Relaxed structures: Pnma PdSi(111) on P21/m V2O5(001)

2 cells of PdSi(111) on 4 of V2O5(001), with [01-1] along [010]; the film is strained by +1.2% and −1.8% in the plane and +0.3% along its normal. The learned potential PET-MAD placed the film on the substrate, for up to three pairs of terminations. DFT then relaxed up to 6 Å on each side of the interface, with the rest of the substrate held and the rest of the film rigid, and the same atoms of each slab alone.

The interface (120 O, 40 Pd, 40 Si and 48 V atoms), relaxed in r2SCAN+rVV10:
248
Lattice="-7.0981 0 0 -3.549 -12.4964 0 0 0 48" pbc="T T F"
O -7.982 -10.616 7.196
O -4.433 -10.616 7.196
O -7.982 -4.368 7.196
O -4.433 -4.368 7.196
O -7.987 -6.613 8.578
O -4.438 -6.613 8.578
O -4.438 -0.365 8.578
O -0.889 -0.365 8.578
V -7.984 -11.012 8.7
V -4.435 -11.012 8.7
V -7.984 -4.764 8.7
V -4.435 -4.764 8.7
O -9.762 -10.988 9.312
O -6.213 -10.988 9.312
O -6.213 -4.739 9.312
O -2.664 -4.739 9.312
O -7.988 -9.114 9.442
O -4.439 -9.114 9.442
O -4.439 -2.866 9.442
O -0.89 -2.866 9.442
V -7.988 -7.589 9.998
V -4.439 -7.589 9.998
V -4.439 -1.341 9.998
V -0.89 -1.341 9.998
O -6.213 -7.287 10.459
O -2.664 -7.287 10.459
O -6.213 -1.039 10.459
O -2.664 -1.039 10.459
O -7.989 -11.677 10.941
O -4.439 -11.677 10.941
O -7.989 -5.428 10.941
O -4.439 -5.428 10.941
V -9.764 -11.363 11.386
V -6.215 -11.363 11.386
V -6.215 -5.114 11.386
V -2.665 -5.114 11.386
O -9.762 -9.833 11.915
O -6.213 -9.833 11.915
O -6.213 -3.585 11.915
O -2.664 -3.585 11.915
O -7.988 -7.967 12.087
O -4.439 -7.967 12.087
O -4.439 -1.719 12.087
O -0.89 -1.719 12.087
V -6.214 -7.93 12.691
V -2.665 -7.93 12.691
V -6.214 -1.681 12.691
V -2.665 -1.681 12.691
O -9.76 -12.345 12.817
O -6.211 -12.345 12.817
O -6.211 -6.097 12.817
O -2.662 -6.097 12.817
O -7.985 -10.544 14.188
O -4.436 -10.544 14.188
O -6.211 -8.35 14.198
O -2.662 -8.35 14.198
O -7.985 -4.295 14.188
O -4.436 -4.295 14.188
O -6.211 -2.102 14.198
O -2.662 -2.102 14.198
O -7.985 -6.548 15.569
O -4.436 -6.548 15.569
O -4.436 -0.3 15.569
O -0.887 -0.3 15.569
V -7.985 -10.943 15.713
V -4.436 -10.943 15.713
V -7.985 -4.694 15.713
V -4.436 -4.694 15.713
O -9.76 -10.937 16.313
O -6.211 -10.937 16.313
O -6.211 -4.689 16.313
O -2.662 -4.689 16.313
O -7.985 -9.071 16.468
O -4.436 -9.071 16.468
O -4.436 -2.823 16.468
O -0.887 -2.823 16.468
V -7.985 -7.522 16.999
V -4.436 -7.522 16.999
V -4.436 -1.274 16.999
V -0.887 -1.274 16.999
O -6.211 -7.21 17.47
O -2.662 -7.21 17.47
O -6.211 -0.961 17.47
O -2.662 -0.961 17.47
O -7.985 -11.647 17.913
O -4.436 -11.647 17.913
O -7.985 -5.398 17.913
O -4.436 -5.398 17.913
V -9.76 -11.334 18.384
V -6.211 -11.334 18.384
V -6.211 -5.086 18.384
V -2.662 -5.086 18.384
O -9.76 -9.785 18.915
O -6.211 -9.785 18.915
O -6.211 -3.537 18.915
O -2.662 -3.537 18.915
O -7.985 -7.919 19.07
O -4.436 -7.919 19.07
O -4.436 -1.671 19.07
O -0.887 -1.671 19.07
V -6.211 -7.913 19.67
V -2.662 -7.913 19.67
V -6.211 -1.665 19.67
V -2.662 -1.665 19.67
O -9.76 -12.308 19.814
O -6.211 -12.308 19.814
O -6.211 -6.059 19.814
O -2.662 -6.059 19.814
O -7.985 -10.507 21.184
O -4.436 -10.507 21.184
O -6.211 -8.312 21.195
O -2.662 -8.312 21.195
O -7.985 -4.258 21.184
O -4.436 -4.258 21.184
O -6.211 -2.064 21.195
O -2.662 -2.064 21.195
O -0.838 -0.294 22.489
O -7.979 -6.489 22.631
O -4.455 -6.472 22.593
V -7.99 -10.841 22.703
V -4.444 -10.812 22.705
V -4.421 -4.571 22.713
V -7.991 -4.541 22.716
O -4.481 -0.279 22.715
O -6.219 -10.997 23.298
O -9.763 -10.933 23.357
O -7.938 -9.052 23.446
O -4.499 -9.043 23.389
O -2.648 -4.66 23.379
O -6.216 -4.648 23.397
O -0.874 -2.78 23.448
O -4.454 -2.804 23.507
V -4.451 -7.483 23.932
V -0.865 -1.175 23.87
V -7.992 -7.484 23.96
V -4.464 -1.263 24.078
O -2.658 -7.309 24.49
O -6.24 -7.18 24.566
O -2.591 -1.06 24.588
O -6.293 -1.065 24.676
O -4.438 -11.739 24.924
O -4.426 -5.434 24.979
O -8.011 -11.72 25.06
O -7.97 -5.413 25.113
V -9.781 -11.356 25.3
V -6.228 -11.342 25.284
V -6.179 -5.108 25.276
V -2.657 -5.032 25.402
O -6.222 -9.792 25.821
O -9.753 -9.837 25.853
O -4.478 -7.952 25.887
O -6.16 -3.571 26.006
O -2.708 -3.531 26.07
O -4.432 -1.58 26.101
O -7.985 -7.899 26.151
V -2.728 -7.923 26.447
V -6.202 -8.017 26.457
V -2.639 -1.56 26.497
V -6.188 -1.862 26.602
O -0.876 -1.831 26.708
O -6.122 -12.268 26.836
O -2.751 -6.151 26.814
O -9.918 -12.318 27.118
O -5.905 -6.164 27.191
O -3.2 -8.592 27.982
O -6.24 -8.624 28.149
O -5.666 -2.232 28.328
O -2.986 -1.657 28.433
Si -10.297 -11.941 28.691
Si -5.366 -5.836 28.737
Pd -5.38 -10.849 29.092
Si -7.447 -8.591 29.275
Si -8.759 -6.609 29.308
Pd -7.521 -4.579 29.307
Si -1.817 -2.651 29.267
Si -3.35 -9.459 29.381
Si -5.39 -3.433 29.395
Si -3.292 -0.226 29.367
Pd -8.353 -10.746 29.537
Pd -3.271 -4.599 29.5
Pd -3.758 -7.133 30.447
Pd -5.438 -0.714 30.459
Pd -1.158 -0.637 30.579
Pd -6.59 -6.789 30.757
Si -5.028 -10.637 31.428
Si -6.836 -4.371 31.549
Pd -7.14 -9.403 31.697
Pd -1.907 -3.167 31.741
Pd -4.756 -3.077 31.838
Si -3.309 -1.103 31.778
Si -8.566 -11.351 31.932
Si -8.746 -7.305 31.851
Si -3.272 -5.168 31.878
Pd -2.975 -9.323 32.005
Si -5.136 -8.069 32.245
Si -6.867 -1.821 32.205
Pd -3.604 -11.872 33.001
Pd -5.375 -5.601 33.068
Pd -6.489 -11.685 33.289
Pd -8.274 -5.409 33.352
Si -6.717 -9.224 34.111
Si -1.394 -2.976 34.111
Pd -8.886 -8.002 34.328
Pd -3.563 -1.754 34.328
Si -8.616 -12.153 34.466
Si -3.175 -9.97 34.512
Si -3.292 -5.905 34.466
Si -4.949 -3.722 34.512
Pd -4.677 -7.876 34.653
Pd -6.452 -1.628 34.653
Si -6.846 -6.651 34.867
Si -1.523 -0.402 34.867
Pd -5.294 -10.472 35.666
Pd -7.069 -4.224 35.666
Pd -8.179 -10.259 35.934
Pd -2.855 -4.011 35.934
Si -8.393 -7.822 36.727
Si -3.07 -1.574 36.727
Pd -3.458 -6.602 36.956
Pd -5.232 -0.354 36.956
Si -3.203 -10.804 37.053
Si -4.978 -4.556 37.053
Si -4.845 -8.575 37.16
Si -6.62 -2.326 37.16
Pd -6.364 -6.506 37.26
Pd -1.04 -0.258 37.26
Si -6.741 -11.503 37.464
Si -8.515 -5.255 37.464
Pd -6.947 -9.083 38.272
Pd -1.624 -2.835 38.272
Pd -2.713 -8.915 38.415
Pd -4.487 -2.667 38.415
Si -2.937 -6.429 39.431
Si -4.712 -0.181 39.431
Pd -3.293 -11.423 39.458
Pd -5.068 -5.175 39.458
Si -4.807 -9.456 39.647
Si -6.581 -3.207 39.647
Pd -6.164 -11.403 39.754
Si -6.417 -7.148 39.837
Pd -7.938 -5.155 39.754
Si -1.093 -0.9 39.837
Si -8.363 -10.178 40.121
Si -3.04 -3.93 40.121
Pd -8.485 -7.86 40.601
Pd -3.161 -1.612 40.601
Pd -4.368 -7.584 40.913
Pd -6.143 -1.335 40.913

The strained slab of Pnma PdSi(111) alone (40 Pd and 40 Si atoms), relaxed in r2SCAN+rVV10:
80
Lattice="-7.0981 0 0 -3.549 -12.4964 0 0 0 25.6" pbc="T T F"
Si -3.581 -11.82 6.799
Si -5.355 -5.572 6.799
Si -7.351 -8.721 7.045
Si -8.657 -6.604 7.037
Si -2.027 -2.473 7.045
Si -3.333 -0.356 7.037
Pd -5.763 -10.668 7.104
Pd -7.537 -4.419 7.104
Pd -8.604 -10.699 7.342
Pd -3.28 -4.452 7.341
Si -3.625 -9.372 7.373
Si -5.399 -3.124 7.373
Pd -3.706 -7.08 8.178
Pd -5.48 -0.831 8.178
Pd -6.579 -6.798 8.593
Pd -1.255 -0.55 8.593
Si -5.025 -10.642 9.346
Si -6.799 -4.394 9.346
Pd -7.197 -9.411 9.574
Si -8.735 -7.324 9.606
Pd -1.873 -3.163 9.574
Si -3.412 -1.076 9.606
Si -8.593 -11.396 9.681
Si -3.269 -5.148 9.681
Pd -2.995 -9.298 9.908
Pd -4.77 -3.05 9.908
Si -5.12 -8.062 10.039
Si -6.895 -1.814 10.039
Pd -3.587 -11.893 10.918
Pd -5.362 -5.644 10.918
Pd -6.489 -11.685 11.144
Pd -8.263 -5.437 11.144
Si -6.697 -9.242 11.95
Si -1.373 -2.994 11.95
Pd -8.866 -8.02 12.167
Pd -3.542 -1.772 12.167
Si -8.595 -12.171 12.305
Si -3.272 -5.923 12.305
Si -3.154 -9.988 12.351
Si -4.928 -3.74 12.351
Pd -4.657 -7.894 12.491
Pd -6.431 -1.646 12.491
Si -6.826 -6.669 12.706
Si -1.502 -0.42 12.706
Pd -5.274 -10.49 13.505
Pd -7.048 -4.242 13.505
Pd -8.158 -10.277 13.773
Pd -2.835 -4.029 13.773
Si -8.373 -7.84 14.566
Si -3.049 -1.592 14.566
Pd -3.437 -6.62 14.795
Pd -5.212 -0.372 14.795
Si -3.183 -10.822 14.892
Si -4.957 -4.574 14.892
Si -4.825 -8.593 14.999
Si -6.599 -2.344 14.999
Pd -6.343 -6.524 15.099
Pd -1.019 -0.276 15.099
Si -6.72 -11.521 15.303
Si -8.495 -5.273 15.303
Pd -6.927 -9.101 16.11
Pd -1.603 -2.853 16.11
Pd -2.692 -8.934 16.254
Pd -4.467 -2.685 16.254
Pd -3.273 -11.441 17.297
Si -2.917 -6.448 17.27
Pd -5.047 -5.193 17.297
Si -4.691 -0.199 17.27
Si -4.786 -9.474 17.486
Si -6.56 -3.225 17.486
Pd -6.143 -11.421 17.593
Pd -7.917 -5.173 17.593
Si -6.397 -7.166 17.676
Si -1.073 -0.918 17.676
Si -8.343 -10.196 17.96
Si -3.019 -3.948 17.96
Pd -8.464 -7.879 18.44
Pd -3.14 -1.63 18.44
Pd -4.347 -7.602 18.752
Pd -6.122 -1.354 18.752

The interface (120 O, 40 Pd, 40 Si and 48 V atoms), relaxed in r2SCAN+rVV10:
248
Lattice="-7.0981 0 0 -3.549 -12.4964 0 0 0 48" pbc="T T F"
O -7.982 -10.616 7.177
O -4.433 -10.616 7.177
O -7.982 -4.368 7.177
O -4.433 -4.368 7.177
O -7.987 -6.613 8.559
O -4.438 -6.613 8.559
O -4.438 -0.365 8.559
O -0.889 -0.365 8.559
V -7.984 -11.012 8.681
V -4.435 -11.012 8.681
V -7.984 -4.764 8.681
V -4.435 -4.764 8.681
O -9.762 -10.988 9.293
O -6.213 -10.988 9.293
O -6.213 -4.739 9.293
O -2.664 -4.739 9.293
O -7.988 -9.114 9.423
O -4.439 -9.114 9.423
O -4.439 -2.866 9.423
O -0.89 -2.866 9.423
V -7.988 -7.589 9.979
V -4.439 -7.589 9.979
V -4.439 -1.341 9.979
V -0.89 -1.341 9.979
O -6.213 -7.287 10.44
O -2.664 -7.287 10.44
O -6.213 -1.039 10.44
O -2.664 -1.039 10.44
O -7.989 -11.677 10.921
O -4.439 -11.677 10.921
O -7.989 -5.428 10.921
O -4.439 -5.428 10.921
V -9.764 -11.363 11.367
V -6.215 -11.363 11.367
V -6.215 -5.114 11.367
V -2.665 -5.114 11.367
O -9.762 -9.833 11.896
O -6.213 -9.833 11.896
O -6.213 -3.585 11.896
O -2.664 -3.585 11.896
O -7.988 -7.967 12.068
O -4.439 -7.967 12.068
O -4.439 -1.719 12.068
O -0.89 -1.719 12.068
V -6.214 -7.93 12.672
V -2.665 -7.93 12.672
V -6.214 -1.681 12.672
V -2.665 -1.681 12.672
O -9.76 -12.345 12.798
O -6.211 -12.345 12.798
O -6.211 -6.097 12.798
O -2.662 -6.097 12.798
O -7.985 -10.544 14.169
O -4.436 -10.544 14.169
O -6.211 -8.35 14.179
O -2.662 -8.35 14.179
O -7.985 -4.295 14.169
O -4.436 -4.295 14.169
O -6.211 -2.102 14.179
O -2.662 -2.102 14.179
O -7.985 -6.548 15.55
O -4.436 -6.548 15.55
O -4.436 -0.3 15.55
O -0.887 -0.3 15.55
V -7.985 -10.943 15.694
V -4.436 -10.943 15.694
V -7.985 -4.694 15.694
V -4.436 -4.694 15.694
O -9.76 -10.937 16.294
O -6.211 -10.937 16.294
O -6.211 -4.689 16.294
O -2.662 -4.689 16.294
O -7.985 -9.071 16.448
O -4.436 -9.071 16.448
O -4.436 -2.823 16.448
O -0.887 -2.823 16.448
V -7.985 -7.522 16.98
V -4.436 -7.522 16.98
V -4.436 -1.274 16.98
V -0.887 -1.274 16.98
O -6.211 -7.21 17.451
O -2.662 -7.21 17.451
O -6.211 -0.961 17.451
O -2.662 -0.961 17.451
O -7.985 -11.647 17.894
O -4.436 -11.647 17.894
O -7.985 -5.398 17.894
O -4.436 -5.398 17.894
V -9.76 -11.334 18.365
V -6.211 -11.334 18.365
V -6.211 -5.086 18.365
V -2.662 -5.086 18.365
O -9.76 -9.785 18.896
O -6.211 -9.785 18.896
O -6.211 -3.537 18.896
O -2.662 -3.537 18.896
O -7.985 -7.919 19.051
O -4.436 -7.919 19.051
O -4.436 -1.671 19.051
O -0.887 -1.671 19.051
V -6.211 -7.913 19.651
V -2.662 -7.913 19.651
V -6.211 -1.665 19.651
V -2.662 -1.665 19.651
O -9.76 -12.308 19.795
O -6.211 -12.308 19.795
O -6.211 -6.059 19.795
O -2.662 -6.059 19.795
O -7.985 -10.507 21.166
O -4.436 -10.507 21.166
O -6.211 -8.312 21.176
O -2.662 -8.312 21.176
O -7.985 -4.258 21.166
O -4.436 -4.258 21.166
O -6.211 -2.064 21.176
O -2.662 -2.064 21.176
O -4.42 -6.515 22.55
O -7.956 -6.515 22.555
O -0.933 -0.266 22.576
O -4.427 -0.246 22.605
V -7.99 -10.84 22.688
V -4.45 -10.842 22.688
V -7.968 -4.583 22.686
V -4.428 -4.597 22.683
O -9.771 -10.923 23.316
O -6.221 -10.906 23.325
O -6.198 -4.679 23.278
O -2.644 -4.676 23.286
O -7.976 -9.031 23.428
O -4.426 -9.035 23.413
O -4.439 -2.786 23.431
O -0.894 -2.781 23.443
V -7.952 -7.469 23.926
V -4.405 -7.477 23.921
V -4.471 -1.238 23.965
V -0.906 -1.218 23.951
O -6.179 -7.223 24.513
O -2.623 -7.222 24.486
O -6.251 -0.944 24.484
O -2.679 -0.971 24.554
O -7.962 -5.396 24.925
O -4.416 -5.395 24.897
O -7.998 -11.621 24.999
O -4.461 -11.64 24.959
V -6.192 -5.078 25.337
V -2.652 -5.061 25.303
V -9.778 -11.332 25.357
V -6.224 -11.324 25.388
O -6.205 -3.538 25.854
O -2.688 -3.531 25.91
O -9.759 -9.8 25.98
O -6.189 -9.796 25.995
O -7.929 -7.893 26.043
O -4.391 -7.896 25.973
O -4.482 -1.6 25.983
O -0.931 -1.673 26.117
V -2.619 -7.935 26.428
V -6.152 -7.9 26.465
V -2.709 -1.681 26.478
V -6.237 -1.671 26.556
O -6.131 -6.027 26.841
O -2.643 -6.033 26.787
O -9.839 -12.315 26.864
O -6.216 -12.311 26.908
O -6.13 -2.201 28.083
O -5.913 -8.227 28.185
O -2.563 -8.147 28.16
O -3.053 -2.097 28.159
Pd -4.087 -11.775 28.764
Pd -2.213 -5.3 28.789
Pd -5.248 -5.636 29.049
Pd -7.142 -11.96 29.08
Si -2.177 -7.515 29.658
Si -3.516 -1.935 29.737
Si -5.557 -8.185 29.79
Si -9.184 -11.309 29.979
Si -7.299 -5.075 30.007
Pd -5.758 -3.013 30.08
Pd -7.747 -9.332 30.202
Si -7.254 -1.073 30.231
Si -5.623 -10.73 30.366
Si -3.711 -4.437 30.401
Pd -3.564 -9.48 30.483
Pd -1.536 -3.141 30.501
Pd -3.949 -6.838 31.23
Pd -2.251 -0.594 31.377
Pd -6.875 -6.987 31.497
Pd -5.103 -0.718 31.483
Si -7.118 -9.422 32.437
Si -5.355 -3.21 32.383
Pd -9.243 -10.708 32.606
Pd -7.462 -4.515 32.637
Si -1.894 -6.56 32.67
Si -0.096 -0.269 32.729
Si -3.548 -8.709 32.779
Si -1.77 -2.524 32.827
Pd -5.066 -10.796 32.856
Pd -3.298 -4.585 32.86
Si -7.214 -12.035 33.125
Si -5.42 -5.839 33.087
Pd -3.909 -1.984 33.908
Pd -5.674 -8.221 33.951
Pd -8.57 -8.449 34.209
Pd -6.796 -2.201 34.209
Si -8.789 -10.877 35.008
Si -7.015 -4.629 35.008
Pd -3.86 -12.099 35.225
Pd -2.086 -5.851 35.225
Si -5.247 -10.131 35.409
Si -3.59 -7.948 35.364
Si -3.472 -3.883 35.409
Si -1.815 -1.7 35.364
Pd -6.749 -12.225 35.55
Pd -4.975 -5.976 35.55
Si -7.144 -7.202 35.764
Si -5.369 -0.954 35.764
Pd -7.351 -9.64 36.563
Pd -5.577 -3.392 36.563
Pd -3.14 -9.834 36.802
Pd -1.366 -3.586 36.802
Si -10.464 -12.263 37.644
Si -8.69 -6.015 37.644
Pd -3.722 -7.224 37.755
Pd -1.948 -0.976 37.755
Si -5.237 -9.345 38.02
Si -3.462 -3.096 38.02
Si -6.861 -11.517 38.103
Pd -6.615 -7.362 38.129
Si -5.086 -5.269 38.103
Pd -4.841 -1.114 38.129
Si -8.8 -8.572 38.364
Si -7.026 -2.323 38.364
Pd -9.027 -11.012 39.094
Pd -7.253 -4.764 39.094
Pd -4.79 -11.277 39.535
Pd -3.015 -5.029 39.535
Si -3.171 -7.354 40.249
Si -1.396 -1.105 40.249
Pd -5.262 -8.659 40.379
Pd -3.487 -2.41 40.379
Si -6.955 -10.788 40.647
Pd -8.125 -8.622 40.622
Si -5.181 -4.54 40.647
Pd -6.351 -2.373 40.622
Si -6.494 -6.646 40.664
Si -4.719 -0.397 40.664
Si -3.195 -9.796 40.87
Si -1.42 -3.548 40.87

The strained slab of Pnma PdSi(111) alone (40 Pd and 40 Si atoms), relaxed in r2SCAN+rVV10:
80
Lattice="-7.0981 0 0 -3.549 -12.4964 0 0 0 25.6" pbc="T T F"
Pd -4.138 -11.763 6.839
Pd -2.363 -5.514 6.839
Pd -7.078 -12.065 7.141
Pd -5.303 -5.816 7.141
Si -5.449 -8.157 7.568
Si -3.674 -1.909 7.568
Si -9.161 -11.331 7.853
Si -7.386 -5.083 7.853
Pd -7.648 -9.373 7.999
Si -9.004 -7.415 8.044
Pd -5.873 -3.125 7.999
Si -7.229 -1.167 8.044
Si -5.562 -10.619 8.313
Pd -3.41 -9.369 8.267
Si -3.787 -4.371 8.313
Pd -1.635 -3.12 8.267
Pd -3.979 -6.866 9.303
Pd -2.205 -0.618 9.303
Pd -6.881 -7.039 9.441
Pd -5.106 -0.791 9.441
Si -7.072 -9.432 10.291
Si -5.297 -3.184 10.291
Pd -9.195 -10.715 10.453
Pd -7.421 -4.467 10.453
Si -1.87 -6.533 10.599
Si -0.096 -0.285 10.599
Si -3.52 -8.773 10.675
Si -1.745 -2.525 10.675
Pd -5.031 -10.809 10.779
Pd -3.256 -4.561 10.779
Si -7.188 -12.045 11.011
Si -5.413 -5.797 11.011
Pd -5.638 -8.227 11.833
Pd -3.864 -1.979 11.833
Pd -8.533 -8.444 12.094
Pd -6.759 -2.196 12.094
Si -8.752 -10.872 12.893
Si -6.978 -4.624 12.893
Pd -3.823 -12.094 13.109
Pd -2.049 -5.846 13.109
Si -3.553 -7.943 13.248
Si -1.778 -1.695 13.248
Si -5.21 -10.126 13.293
Si -3.435 -3.878 13.293
Pd -6.712 -12.22 13.434
Pd -4.938 -5.972 13.434
Si -7.107 -7.197 13.649
Si -5.332 -0.949 13.649
Pd -7.314 -9.635 14.447
Pd -5.54 -3.387 14.447
Pd -3.103 -9.83 14.686
Pd -1.329 -3.582 14.686
Si -10.428 -12.258 15.528
Si -8.653 -6.01 15.528
Pd -3.685 -7.219 15.639
Pd -1.911 -0.971 15.639
Si -5.2 -9.34 15.904
Si -3.425 -3.092 15.904
Si -6.824 -11.512 15.988
Pd -6.578 -7.358 16.014
Si -5.049 -5.264 15.988
Pd -4.804 -1.109 16.014
Si -8.763 -8.567 16.248
Si -6.989 -2.319 16.248
Pd -8.99 -11.008 16.978
Pd -7.216 -4.759 16.978
Pd -4.753 -11.273 17.419
Pd -2.978 -5.024 17.419
Si -3.134 -7.349 18.134
Si -1.359 -1.101 18.134
Pd -5.225 -8.654 18.263
Pd -3.45 -2.406 18.263
Si -6.918 -10.783 18.531
Pd -8.088 -8.617 18.506
Si -6.457 -6.641 18.548
Si -5.144 -4.535 18.531
Pd -6.314 -2.369 18.506
Si -4.682 -0.393 18.548
Si -3.158 -9.791 18.754
Si -1.383 -3.543 18.754

The interface (120 O, 40 Pd, 40 Si and 48 V atoms), relaxed in r2SCAN+rVV10:
248
Lattice="-7.0981 0 0 -3.549 -12.4964 0 0 0 48" pbc="T T F"
O -7.982 -10.616 6.968
O -4.433 -10.616 6.968
O -7.982 -4.368 6.968
O -4.433 -4.368 6.968
O -7.987 -6.613 8.349
O -4.438 -6.613 8.349
O -4.438 -0.365 8.349
O -0.889 -0.365 8.349
V -7.984 -11.012 8.472
V -4.435 -11.012 8.472
V -7.984 -4.764 8.472
V -4.435 -4.764 8.472
O -9.762 -10.988 9.084
O -6.213 -10.988 9.084
O -6.213 -4.739 9.084
O -2.664 -4.739 9.084
O -7.988 -9.114 9.214
O -4.439 -9.114 9.214
O -4.439 -2.866 9.214
O -0.89 -2.866 9.214
V -7.988 -7.589 9.769
V -4.439 -7.589 9.769
V -4.439 -1.341 9.769
V -0.89 -1.341 9.769
O -6.213 -7.287 10.231
O -2.664 -7.287 10.231
O -6.213 -1.039 10.231
O -2.664 -1.039 10.231
O -7.989 -11.677 10.712
O -4.439 -11.677 10.712
O -7.989 -5.428 10.712
O -4.439 -5.428 10.712
V -9.764 -11.363 11.158
V -6.215 -11.363 11.158
V -6.215 -5.114 11.158
V -2.665 -5.114 11.158
O -9.762 -9.833 11.687
O -6.213 -9.833 11.687
O -6.213 -3.585 11.687
O -2.664 -3.585 11.687
O -7.988 -7.967 11.858
O -4.439 -7.967 11.858
O -4.439 -1.719 11.858
O -0.89 -1.719 11.858
V -6.214 -7.93 12.463
V -2.665 -7.93 12.463
V -6.214 -1.681 12.463
V -2.665 -1.681 12.463
O -9.76 -12.345 12.589
O -6.211 -12.345 12.589
O -6.211 -6.097 12.589
O -2.662 -6.097 12.589
O -7.985 -10.544 13.96
O -4.436 -10.544 13.96
O -6.211 -8.35 13.97
O -2.662 -8.35 13.97
O -7.985 -4.295 13.96
O -4.436 -4.295 13.96
O -6.211 -2.102 13.97
O -2.662 -2.102 13.97
O -7.985 -6.548 15.341
O -4.436 -6.548 15.341
O -4.436 -0.3 15.341
O -0.887 -0.3 15.341
V -7.985 -10.943 15.485
V -4.436 -10.943 15.485
V -7.985 -4.694 15.485
V -4.436 -4.694 15.485
O -9.76 -10.937 16.085
O -6.211 -10.937 16.085
O -6.211 -4.689 16.085
O -2.662 -4.689 16.085
O -7.985 -9.071 16.239
O -4.436 -9.071 16.239
O -4.436 -2.823 16.239
O -0.887 -2.823 16.239
V -7.985 -7.522 16.77
V -4.436 -7.522 16.77
V -4.436 -1.274 16.77
V -0.887 -1.274 16.77
O -6.211 -7.21 17.241
O -2.662 -7.21 17.241
O -6.211 -0.961 17.241
O -2.662 -0.961 17.241
O -7.985 -11.647 17.685
O -4.436 -11.647 17.685
O -7.985 -5.398 17.685
O -4.436 -5.398 17.685
V -9.76 -11.334 18.156
V -6.211 -11.334 18.156
V -6.211 -5.086 18.156
V -2.662 -5.086 18.156
O -9.76 -9.785 18.687
O -6.211 -9.785 18.687
O -6.211 -3.537 18.687
O -2.662 -3.537 18.687
O -7.985 -7.919 18.841
O -4.436 -7.919 18.841
O -4.436 -1.671 18.841
O -0.887 -1.671 18.841
V -6.211 -7.913 19.441
V -2.662 -7.913 19.441
V -6.211 -1.665 19.441
V -2.662 -1.665 19.441
O -9.76 -12.308 19.585
O -6.211 -12.308 19.585
O -6.211 -6.059 19.585
O -2.662 -6.059 19.585
O -7.985 -10.507 20.956
O -4.436 -10.507 20.956
O -6.211 -8.312 20.966
O -2.662 -8.312 20.966
O -7.985 -4.258 20.956
O -4.436 -4.258 20.956
O -6.211 -2.064 20.966
O -2.662 -2.064 20.966
O -8.017 -6.506 22.362
O -4.453 -6.502 22.364
O -4.375 -0.261 22.364
O -0.876 -0.265 22.355
V -7.964 -10.836 22.477
V -4.426 -10.837 22.477
V -7.994 -4.585 22.48
V -4.444 -4.586 22.479
O -9.738 -10.939 23.066
O -6.193 -10.894 23.1
O -6.22 -4.662 23.098
O -2.67 -4.662 23.101
O -8.012 -9.028 23.213
O -4.43 -9.027 23.21
O -4.42 -2.78 23.22
O -0.859 -2.78 23.217
V -8.016 -7.471 23.73
V -4.487 -7.473 23.732
V -4.383 -1.223 23.734
V -0.832 -1.222 23.728
O -6.259 -7.235 24.283
O -2.703 -7.214 24.317
O -6.153 -0.956 24.29
O -2.601 -1.002 24.317
O -7.942 -11.621 24.729
O -4.423 -11.618 24.698
O -7.999 -5.369 24.736
O -4.454 -5.37 24.728
V -9.744 -11.294 25.098
V -2.669 -5.068 25.145
V -6.189 -11.289 25.164
V -6.215 -5.011 25.15
O -9.782 -9.751 25.652
O -6.218 -9.785 25.815
O -8.041 -7.897 25.83
O -4.522 -7.882 25.795
O -6.164 -3.505 25.8
O -2.645 -3.545 25.76
O -4.355 -1.621 25.816
O -0.793 -1.647 25.817
V -2.749 -7.92 26.236
V -6.294 -7.858 26.31
V -2.567 -1.667 26.254
V -6.114 -1.584 26.299
O -6.128 -12.317 26.62
O -9.75 -12.241 26.555
O -2.699 -6.085 26.625
O -6.237 -6.036 26.569
O -3.034 -8.399 27.916
O -6.488 -8.106 28.05
O -2.3 -2.064 27.986
O -5.841 -1.77 28.01
Pd -5.077 -12.274 28.781
Pd -3.418 -5.99 28.845
Si -3.315 -8.626 29.52
Si -1.796 -2.334 29.534
Si -5.316 -1.418 29.549
Si -6.815 -7.626 29.616
Si -7.234 -11.844 29.694
Si -5.528 -5.455 29.664
Pd -5.582 -9.764 29.825
Pd -4.019 -3.463 29.929
Si -3.444 -11.126 30.034
Pd -8.451 -9.863 30.144
Si -1.848 -4.822 30.098
Pd -6.884 -3.579 30.13
Pd -8.888 -7.201 30.895
Pd -7.238 -0.949 30.951
Pd -4.77 -7.431 31.169
Pd -3.077 -1.183 31.297
Si -5.085 -9.839 32.091
Si -3.296 -3.621 32.131
Pd -7.202 -11.128 32.314
Pd -5.439 -4.873 32.304
Si -6.888 -6.933 32.397
Si -5.201 -0.67 32.408
Si -8.586 -9.112 32.452
Si -6.83 -2.867 32.46
Pd -10.133 -11.189 32.561
Pd -8.335 -4.967 32.56
Si -5.158 -12.456 32.79
Si -3.352 -6.228 32.752
Pd -3.623 -8.627 33.62
Pd -1.854 -2.386 33.653
Pd -6.519 -8.846 33.905
Pd -4.746 -2.588 33.898
Si -6.74 -11.279 34.693
Si -4.966 -5.031 34.693
Pd -7.135 -6.253 34.91
Pd -5.361 -0.005 34.91
Si -8.639 -8.35 35.048
Si -6.864 -2.102 35.048
Si -3.198 -10.533 35.093
Si -1.423 -4.285 35.093
Pd -2.926 -6.379 35.234
Pd -1.151 -0.13 35.234
Si -5.095 -7.604 35.449
Si -3.321 -1.356 35.449
Pd -5.307 -10.036 36.239
Pd -3.533 -3.788 36.239
Pd -8.2 -10.234 36.489
Pd -6.426 -3.985 36.489
Si -6.633 -6.43 37.303
Si -4.859 -0.181 37.303
Pd -8.779 -7.646 37.486
Pd -7.004 -1.397 37.486
Si -3.202 -9.71 37.674
Si -1.427 -3.462 37.674
Si -4.837 -11.934 37.753
Pd -4.579 -7.761 37.843
Si -3.063 -5.686 37.753
Pd -2.805 -1.513 37.843
Si -6.752 -8.987 38.054
Si -4.977 -2.739 38.054
Pd -6.97 -11.389 38.746
Pd -5.196 -5.141 38.746
Pd -9.864 -11.622 39.064
Pd -8.09 -5.374 39.064
Si -8.221 -7.802 39.976
Si -6.447 -1.554 39.976
Pd -3.21 -9.06 40.091
Pd -1.436 -2.812 40.091
Si -4.87 -11.187 40.291
Pd -6.103 -9.116 40.314
Si -3.095 -4.939 40.291
Pd -4.328 -2.868 40.314
Si -4.376 -7.007 40.443
Si -2.601 -0.758 40.443
Si -8.264 -10.317 40.667
Si -6.489 -4.069 40.667
Pd -6.548 -6.418 41.064
Pd -4.774 -0.169 41.064
